Relaxed structures from a DFT study of these cases:
- Si on Ga's site with added H near the interface of amorphous SiO2 on amorphous InGaZnO4 (model 2)
- Si on Ga's site near the interface of amorphous SiO2 on amorphous InGaZnO4 (model 2)

They can include metastable forms and reference structures, such as a clean host or a free molecule. Learned potentials proposed many of the starting structures, and made any amorphous part.

A periodic cell (Ga19HIn20O150Si36Zn20, charge +2), relaxed in r2SCAN:
246
Lattice="11 0 0 0 11 0 0 0 26.7144" pbc="T T T"
In 0.023 9.014 0.02
In 8.434 5.795 0.077
Zn 9.05 1.15 0.212
O 7.015 1.455 0.171
O 3.551 9.034 0.151
O 7.28 3.954 0.543
Zn 10.767 3.506 0.595
O 6.734 6.904 0.738
Zn 5.892 0.158 0.926
O 6.797 9.472 0.899
O 9.763 10.522 0.958
Ga 2.571 10.491 1.086
Zn 2.695 7.54 1.224
O 9.768 7.773 1.255
Zn 2.411 2.532 1.689
O 3.972 6.214 1.707
O 4.246 0.043 1.799
O 9.602 2.399 1.827
O 1.472 9.151 1.818
O 1.067 4.061 2.011
O 1.636 0.834 2.139
O 9.114 5.321 2.099
In 8.521 9.195 2.201
Zn 10.752 6.532 2.311
Zn 10.601 0.687 2.402
In 7.928 3.442 2.562
In 5.745 6.647 2.575
O 3.52 3.27 3.03
O 1.5 6.801 2.986
In 2.852 5.205 3.185
O 6.639 2.01 3.367
O 7.491 7.643 3.433
Ga 4.586 10.256 3.465
O 9.007 10.773 3.503
O 6.785 5.064 3.643
Ga 1.668 8.565 3.629
In 0.075 3.541 3.748
O 3.575 8.732 3.715
Ga 8.523 5.994 3.813
O 6.387 10.193 3.776
Zn 4.853 2.364 4.039
Zn 1.947 0.768 4.17
Ga 7.459 0.641 4.306
O 0.226 1.603 4.321
O 9.188 4.046 4.407
O 4.45 6.22 4.435
O 3.857 0.607 4.504
O 10.07 6.752 4.454
O 0.971 9.973 4.639
Zn 10.126 0.056 5.142
O 1.565 4.583 5.121
Zn 6.905 8.681 5.087
Ga 5.763 5.125 5.312
Ga 3.76 7.692 5.454
O 8.62 1.289 5.622
O 1.842 7.75 5.588
O 4.619 3.612 5.653
O 5.035 9.015 5.981
In 0.302 6.276 6.07
O 6.673 6.746 6.093
O 8.325 9.555 6.098
Ga 2.805 3.579 6.163
O 6.122 0.975 6.338
In 9.062 3.189 6.379
O 7.086 4.235 6.412
In 4.265 0.095 6.541
O 2.476 1.76 6.464
Ga 1.139 9.429 6.48
O 10.998 10.903 6.936
O 9.612 5.253 7.116
O 4.022 6.667 7.076
Zn 7.811 0.339 7.239
Zn 6.151 2.706 7.242
Ga 7.825 5.819 7.21
Ga 0.891 1.413 7.43
O 10.895 2.948 7.444
O 2.71 9.863 7.361
Zn 5.614 7.77 7.471
O 10.917 8.285 7.482
Ga 9.111 8.831 7.547
O 2.874 4.072 7.954
O 8.051 2.239 8.104
O 1.093 6.061 8.192
Ga 2.987 5.914 8.338
O 8.287 7.356 8.296
Zn 10.971 4.478 8.632
O 4.435 0.685 8.695
Zn 3.251 2.37 8.847
O 8.387 10.088 8.771
O 7.092 5.349 8.992
O 1.611 1.304 9.141
O 5.637 3.188 9.123
O 5.426 8.725 9.06
Ga 0.661 7.726 9.243
In 3.592 9.733 9.23
O 4.474 5.529 9.694
O 2.643 7.54 9.671
Ga 8.609 2.631 9.781
Si 5.897 4.628 9.799
Ga 8.703 6.198 9.784
Zn 9.854 10.521 9.994
O 9.401 4.379 10.11
O 0.499 9.459 10.098
O 9.94 1.442 10.174
O 10.332 6.988 10.274
In 7.048 9.047 10.253
In 5.368 1.419 10.469
Ga 0.644 1.947 10.53
H 4.074 5.351 10.603
O 3.679 2.588 10.804
O 0.978 3.784 10.787
O 7.401 2.101 11.117
O 7.804 7.167 11.107
O 3.404 10.357 11.171
Ga 3.499 7.279 11.349
O 6.059 10.636 11.318
O 6.155 4.705 11.407
O 8.723 9.761 11.524
Ga 2.647 3.774 11.644
In 1.464 10.094 11.83
Zn 10.532 4.704 11.854
O 3.323 5.51 11.967
O 5.162 7.894 11.972
O 0.905 1.121 12.143
In 9.585 7.958 12.219
In 7.574 0.353 12.512
Zn 7.022 3.384 12.616
O 2.509 8.176 12.578
In 6.632 6.442 12.709
O 10.651 6.296 12.879
In 4.288 9.646 12.969
O 6.101 1.934 13.428
O 2.384 3.535 13.419
O 0.189 9.091 13.416
O 7.987 4.817 13.493
Zn 1.153 7.152 13.532
O 10.237 3.536 13.555
O 9.005 0.809 13.818
O 8.095 7.625 13.778
In 0.782 2.145 13.928
O 2.374 10.507 13.872
In 3.388 5.112 14.229
O 5.626 10.582 14.192
O 5.23 6.184 14.34
Si 9.102 4.196 14.547
Si 1.066 9.894 14.577
Si 5.553 1.118 14.735
O 0.102 0.108 15.079
Si 9.448 0.052 15.152
O 4.062 1.605 15.15
O 2.103 6.483 15.165
Si 8.103 8.157 15.312
O 8.822 9.587 15.266
O 8.244 3.105 15.38
O 3.976 8.232 15.489
Si 5.249 7.219 15.64
O 1.559 2.522 15.726
O 9.788 5.109 15.709
O 6.535 8.144 15.733
O 1.386 8.905 15.803
O 6.508 1.311 16.033
Si 3.089 2.453 16.12
O 3.805 4.021 16.132
Si 2.511 7.786 16.092
O 9.085 0.858 16.483
Si 7.92 1.971 16.484
O 8.859 7.336 16.454
O 5.014 6.239 16.891
Si 9.344 5.922 17.058
Si 4.581 4.772 17.419
O 3.13 1.957 17.636
O 2.637 7.582 17.657
O 5.863 3.942 17.848
O 8.139 5.186 17.845
O 7.959 2.545 17.98
O 10.511 6.208 18.132
O 0.734 0.785 18.406
Si 7.351 3.938 18.505
O 3.582 4.887 18.649
Si 1.999 1.78 18.783
O 1.379 3.197 19.244
Si 2.582 7.95 19.243
O 9.871 9.783 19.259
O 2.995 9.481 19.507
Si 10.847 0.066 19.578
Si 10.832 6.565 19.697
O 1.109 7.548 19.733
O 2.894 1.109 19.954
O 7.36 3.958 20.108
O 3.625 7.057 20.069
Si 3.762 5.461 20.173
O 9.907 1.147 20.358
O 9.671 7.435 20.43
O 0.102 5.157 20.47
Si 1.226 3.994 20.648
Si 9.278 9.001 20.604
Si 2.557 10.649 20.555
O 5.22 5.224 20.741
O 0.96 10.549 20.65
O 2.618 4.737 21.038
O 7.686 9.062 20.959
Si 6.483 4.472 21.378
Si 9.38 0.598 21.802
O 0.95 2.869 21.776
O 9.813 9.985 21.836
O 7.758 0.548 21.901
O 3.19 10.559 22.007
O 5.906 3.238 22.246
Si 7.228 10.02 22.219
O 7.324 5.498 22.265
O 5.637 9.877 22.315
O 10.033 1.509 22.96
Si 4.411 10.629 23.037
Si 0.455 2.261 23.181
O 4.923 1.104 23.432
O 9.614 4.986 23.408
O 8.824 7.409 23.363
Si 8.26 5.889 23.521
Si 5.35 2.639 23.62
O 7.833 9.734 23.709
O 1.393 1.219 24.024
O 3.992 3.376 24.185
O 0.475 3.475 24.236
O 0.943 6.005 24.285
Si 8.876 8.678 24.368
O 3.892 9.92 24.386
Si 10.78 4.891 24.495
O 6.5 2.841 24.761
O 3.22 7.346 24.806
O 10.319 9.184 24.816
O 7.562 5.651 24.931
Si 2.066 6.364 25.39
O 5.593 8.308 25.439
Si 4.012 8.652 25.363
Si 1.233 1.259 25.648
Si 3.494 3.525 25.711
O 8.18 8.197 25.791
O 2.767 4.952 25.92
O 10.251 4.904 26.056
O 10.819 1.822 26.214
O 2.416 2.351 26.255
O 1.557 10.796 26.258
Si 6.4 2.917 26.378
Si 6.749 8.244 26.53
O 1.32 7.134 26.608
O 4.789 3.183 26.679

A periodic cell (Ga19HIn20O150Si36Zn20, charge +2), relaxed in HSE06:
246
Lattice="11 0 0 0 11 0 0 0 26.7144" pbc="T T T"
In 8.377 5.699 0.016
In 0.037 9.033 0.019
O 6.979 1.41 0.149
O 3.572 9.061 0.129
Zn 9.033 1.145 0.192
O 7.255 3.903 0.521
Zn 10.741 3.504 0.592
O 6.761 6.867 0.733
Zn 5.874 0.078 0.869
O 6.833 9.429 0.898
O 9.78 10.543 0.952
Ga 2.583 10.524 1.089
Zn 2.716 7.571 1.2
O 9.833 7.834 1.298
Zn 2.387 2.58 1.689
O 4.005 6.261 1.709
O 4.261 0.037 1.805
O 9.546 2.396 1.777
O 1.495 9.178 1.794
O 1.018 4.091 2.013
O 9.081 5.337 2.054
O 1.672 0.865 2.153
In 8.564 9.203 2.194
Zn 10.78 6.511 2.264
Zn 10.628 0.734 2.37
In 7.924 3.46 2.553
In 5.773 6.664 2.574
O 3.498 3.32 3.028
O 1.528 6.834 2.955
In 2.88 5.26 3.169
O 6.636 2.058 3.388
O 7.498 7.668 3.435
Ga 4.582 10.303 3.486
O 9.002 10.783 3.49
Ga 1.661 8.605 3.6
O 6.791 5.097 3.658
O 3.559 8.791 3.733
In 0.087 3.606 3.783
Ga 8.531 6.014 3.778
O 6.375 10.228 3.824
Zn 4.835 2.409 4.056
Ga 7.486 0.666 4.245
Zn 1.96 0.844 4.221
O 0.198 1.651 4.251
O 9.175 4.065 4.376
O 4.462 6.277 4.42
O 10.092 6.734 4.408
O 3.889 0.635 4.562
O 0.938 10.025 4.589
Zn 10.125 0.14 5.115
O 1.541 4.66 5.09
Zn 6.918 8.699 5.1
Ga 5.754 5.17 5.321
Ga 3.727 7.728 5.427
O 1.807 7.817 5.546
O 8.582 1.329 5.605
O 4.584 3.693 5.614
In 0.294 6.321 6.038
O 5.027 9.029 5.992
Ga 2.791 3.671 6.126
O 6.647 6.769 6.141
O 8.303 9.575 6.151
O 2.361 1.878 6.314
In 8.962 3.253 6.347
Ga 1.108 9.495 6.408
O 6.113 1.025 6.504
O 7.024 4.268 6.47
In 4.354 0.035 6.579
O 0.013 -0.001 6.911
O 3.942 6.717 7.044
O 9.519 5.323 7.088
Zn 7.841 0.377 7.245
Ga 0.846 1.567 7.319
Ga 7.74 5.845 7.313
O 2.672 9.95 7.296
Zn 6.141 2.754 7.392
O 10.8 3.031 7.385
Zn 5.51 7.764 7.464
O 10.935 8.378 7.481
Ga 9.124 8.841 7.568
O 2.824 4.166 7.91
O 8.045 2.303 8.132
O 1.022 6.084 8.088
Ga 2.973 5.98 8.387
O 8.266 7.408 8.367
Zn 10.854 4.574 8.536
O 4.308 0.849 8.688
O 8.507 10.133 8.803
Zn 3.377 2.656 8.901
O 5.621 8.811 9.038
O 1.589 1.44 9.084
O 7.054 5.4 9.111
O 5.492 3.329 9.184
Ga 0.71 7.737 9.197
In 2.668 10.583 9.229
O 2.539 7.431 9.642
H 4.929 8.574 9.659
Ga 8.597 2.692 9.803
O 4.408 5.739 9.758
Ga 8.736 6.25 9.84
Si 5.737 4.784 9.881
O 0.779 9.672 9.994
Zn 9.981 10.591 10.015
O 9.44 4.447 10.112
O 9.963 1.53 10.199
O 10.319 7.221 10.249
In 7.287 9.05 10.257
In 5.248 1.313 10.55
Ga 0.667 2.008 10.592
O 3.638 2.583 10.868
O 1.032 3.786 10.906
O 7.356 2.111 11.088
O 3.461 10.583 11.134
Ga 3.61 7.014 11.183
O 7.884 7.191 11.197
O 6.169 10.575 11.292
O 6.062 4.754 11.493
O 8.889 9.788 11.542
Ga 2.713 3.838 11.743
O 5.229 7.809 11.816
Zn 10.568 4.665 11.929
In 1.56 10.07 11.959
O 0.904 1.08 12.15
O 3.083 5.582 12.25
In 9.642 7.949 12.334
O 2.675 8.223 12.355
In 7.653 0.399 12.453
Zn 6.927 3.374 12.615
In 6.652 6.431 12.743
O 10.775 6.306 12.82
In 4.411 9.555 12.756
Zn 1.401 7.083 13.324
O 6.103 1.835 13.398
O 0.292 9.012 13.432
O 2.519 3.409 13.502
O 8.006 4.734 13.501
O 10.27 3.47 13.596
O 8.124 7.566 13.835
O 8.991 0.725 13.86
In 0.865 2.11 13.948
O 2.401 10.446 13.92
O 5.568 10.485 14.135
In 3.406 5.06 14.338
O 5.247 6.197 14.362
Si 9.104 4.107 14.568
Si 1.103 9.837 14.634
Si 5.551 1.002 14.702
O 0.114 0.047 15.077
O 2.126 6.494 15.131
O 4.104 1.547 15.181
Si 9.47 10.975 15.178
O 8.899 9.491 15.31
O 8.245 3.021 15.4
Si 8.122 8.095 15.371
O 3.996 8.199 15.582
O 9.782 5.036 15.719
Si 5.267 7.199 15.683
O 1.593 2.433 15.769
O 6.554 8.124 15.778
O 1.408 8.886 15.884
O 6.543 1.167 15.977
Si 3.126 2.379 16.148
Si 2.519 7.746 16.121
O 3.824 3.96 16.178
O 9.103 0.779 16.506
Si 7.915 1.865 16.479
O 8.836 7.242 16.511
O 5.059 6.173 16.905
Si 9.354 5.83 17.08
Si 4.607 4.724 17.45
O 3.171 1.893 17.665
O 2.627 7.471 17.678
O 5.873 3.875 17.871
O 8.181 5.059 17.87
O 7.913 2.422 17.981
O 10.523 6.136 18.144
O 0.762 0.743 18.417
Si 7.36 3.831 18.515
O 3.607 4.855 18.672
Si 2.029 1.727 18.799
Si 2.584 7.89 19.246
O 1.42 3.148 19.257
O 9.884 9.746 19.252
O 2.999 9.424 19.481
Si 10.868 0.018 19.576
Si 10.844 6.516 19.7
O 1.111 7.505 19.743
O 2.91 1.046 19.972
O 7.366 3.866 20.114
O 3.622 7.019 20.099
Si 3.783 5.428 20.191
O 9.935 1.105 20.351
O 9.682 7.396 20.42
O 0.132 5.115 20.474
Si 2.569 10.578 20.544
Si 9.294 8.962 20.592
O 0.973 10.484 20.643
Si 1.256 3.956 20.651
O 5.251 5.205 20.734
O 7.705 9.028 20.947
O 2.647 4.691 21.053
Si 6.504 4.437 21.364
Si 9.403 0.56 21.79
O 0.965 2.84 21.779
O 9.825 9.947 21.824
O 7.785 0.514 21.89
O 3.203 10.46 21.993
O 7.365 5.475 22.213
Si 7.257 9.989 22.206
O 5.912 3.232 22.251
O 5.667 9.861 22.296
O 10.047 1.476 22.948
Si 4.43 10.597 23.005
Si 0.458 2.243 23.177
O 4.894 1.093 23.368
O 9.629 4.977 23.393
O 8.84 7.386 23.354
Si 8.271 5.869 23.484
Si 5.333 2.613 23.6
O 7.85 9.702 23.7
O 1.397 1.214 24.027
O 3.984 3.355 24.17
O 0.465 3.46 24.226
O 0.957 5.988 24.282
Si 8.892 8.648 24.362
O 3.949 9.911 24.375
Si 10.787 4.883 24.483
O 6.475 2.787 24.75
O 3.231 7.353 24.791
O 10.323 9.161 24.823
O 7.539 5.615 24.872
Si 2.081 6.368 25.375
Si 4.036 8.647 25.355
O 5.608 8.277 25.457
Si 1.234 1.275 25.646
Si 3.492 3.526 25.691
O 8.198 8.148 25.779
O 2.797 4.965 25.901
O 10.237 4.903 26.035
O 10.82 1.825 26.208
O 2.401 2.379 26.248
O 1.571 10.822 26.264
Si 6.371 2.865 26.362
Si 6.778 8.205 26.528
O 1.342 7.14 26.59
O 4.774 3.165 26.663
